Relaxed surfaces of Ru2Pd (P-3m1)

Miller indices refer to the conventional cell with roughly a = 2.7 Å, c = 13.1 Å. A slab's termination, or an adsorbate's site, needn't be the most stable one. Unless it was free, the lattice is the bulk crystal's, which may come from another functional.

A (0001) slab (2 Pd and 4 Ru atoms), relaxed in r2SCAN:
6
Lattice="2.7182 0 0 -1.3591 2.354 0 0 0 25.1697" pbc="T T F"
Pd 1.359 0.785 7.217
Ru 0 1.569 9.454
Ru 1.359 0.785 11.522
Ru 0 1.569 13.648
Ru 1.359 0.785 15.716
Pd 0 1.569 17.952
